Relaxed structures: Im-3m W(110) on I4/mmm TiH2(101)

6 cells of W(110) on 5 of TiH2(101), with [1-11] along [1-3-1]; the film is strained by +1.8% and −2.7% in the plane and +0.5% along its normal. The learned potential PET-MAD placed the film on the substrate, for up to three pairs of terminations. DFT then relaxed up to 6 Å on each side of the interface, with the rest of the substrate held and the rest of the film rigid, and the same atoms of each slab alone.

The interface (H40Ti20W36), relaxed in r2SCAN+rVV10:
96
Lattice="0.2467 5.4575 0 -7.5591 2.7287 0 0 0 35.84" pbc="T T F"
H -2.561 1.544 6.96
H -7.047 4.272 6.96
H -3.974 4.272 6.96
H -0.901 4.272 6.96
H -5.388 7.001 6.96
Ti -4.069 2.461 7.744
Ti -0.996 2.461 7.744
Ti -5.482 5.189 7.744
Ti -2.409 5.189 7.744
Ti -6.895 7.918 7.744
H -1.116 0.664 8.336
H -5.602 3.393 8.336
H -2.529 3.393 8.336
H -7.015 6.122 8.336
H -3.943 6.122 8.336
H -4.134 2.504 9.587
H -1.061 2.504 9.587
H -5.547 5.233 9.587
H -2.474 5.233 9.587
H -6.96 7.962 9.587
Ti -1.181 0.712 10.242
Ti -5.667 3.441 10.242
Ti -2.594 3.441 10.242
Ti -7.08 6.169 10.242
Ti -4.007 6.169 10.242
H -2.714 1.643 10.858
H -7.2 4.372 10.858
H -4.127 4.372 10.858
H -1.054 4.372 10.858
H -5.54 7.101 10.858
H -1.263 0.788 12.143
H -5.742 3.493 12.142
H -2.676 3.517 12.143
H -7.165 6.23 12.147
H -4.088 6.232 12.146
Ti -2.804 1.725 12.764
Ti -7.272 4.428 12.772
Ti -4.211 4.445 12.786
Ti -1.143 4.46 12.773
Ti -5.625 7.153 12.787
H -4.323 2.634 13.409
H -1.24 2.642 13.393
H -5.726 5.348 13.433
H -2.661 5.394 13.435
H -7.141 8.092 13.417
H -1.237 4.54 14.638
H -2.81 1.832 14.668
H -7.326 4.448 14.679
H -4.132 4.413 14.68
H -5.688 7.122 14.699
Ti -4.408 2.646 15.338
Ti -1.23 2.819 15.312
Ti -5.663 5.219 15.384
Ti -2.675 5.485 15.404
Ti -7.289 8.072 15.37
H -1.415 1.065 16.049
H -7.138 6.213 15.991
H -4.22 6.332 15.976
H -5.986 3.426 16.074
H -2.694 3.759 16.358
W -1.613 1.891 17.794
W -6.629 2.969 17.837
W -4.089 3.849 17.804
W -1.493 4.665 17.817
W -6.64 5.734 17.805
W -3.98 6.563 17.823
W -0.257 3.826 20.047
W -2.737 5.634 20.048
W -0.379 1.097 20.051
W -5.451 2.016 20.05
W -2.858 2.904 20.055
W -5.326 4.755 20.054
W -1.62 2.002 22.287
W -6.696 2.918 22.294
W -4.093 3.825 22.292
W -1.494 4.736 22.298
W -6.573 5.644 22.296
W -3.972 6.553 22.3
W -0.377 1.096 24.54
W -5.457 2.006 24.54
W -2.855 2.915 24.54
W -0.253 3.825 24.54
W -5.334 4.735 24.54
W -2.732 5.644 24.54
W -1.614 2.005 26.776
W -6.694 2.914 26.776
W -4.092 3.824 26.776
W -1.49 4.734 26.776
W -6.571 5.643 26.776
W -3.969 6.553 26.776
W -0.371 1.093 28.942
W -5.452 2.003 28.942
W -2.85 2.912 28.942
W -0.248 3.822 28.942
W -5.329 4.731 28.942
W -2.727 5.641 28.942

The strained slab of Im-3m W(110) alone (W36), relaxed in r2SCAN+rVV10:
36
Lattice="0.2467 5.4575 0 -7.5591 2.7287 0 0 0 25.6" pbc="T T F"
W -1.628 2.024 7.262
W -6.709 2.933 7.262
W -4.107 3.842 7.262
W -1.505 4.752 7.262
W -6.585 5.662 7.262
W -3.983 6.572 7.262
W -0.389 1.114 9.428
W -5.47 2.024 9.428
W -2.868 2.933 9.428
W -0.266 3.843 9.428
W -5.346 4.753 9.428
W -2.744 5.662 9.428
W -1.629 2.024 11.682
W -6.71 2.934 11.682
W -4.108 3.843 11.682
W -1.506 4.753 11.682
W -6.586 5.663 11.682
W -3.984 6.572 11.682
W -0.39 1.114 13.926
W -5.471 2.024 13.926
W -2.869 2.933 13.926
W -0.267 3.843 13.926
W -5.347 4.753 13.926
W -2.745 5.662 13.926
W -1.627 2.023 16.162
W -6.708 2.933 16.162
W -4.106 3.842 16.162
W -1.504 4.752 16.162
W -6.585 5.661 16.162
W -3.983 6.571 16.162
W -0.385 1.111 18.328
W -5.466 2.021 18.328
W -2.864 2.93 18.328
W -0.262 3.84 18.328
W -5.342 4.75 18.328
W -2.74 5.659 18.328
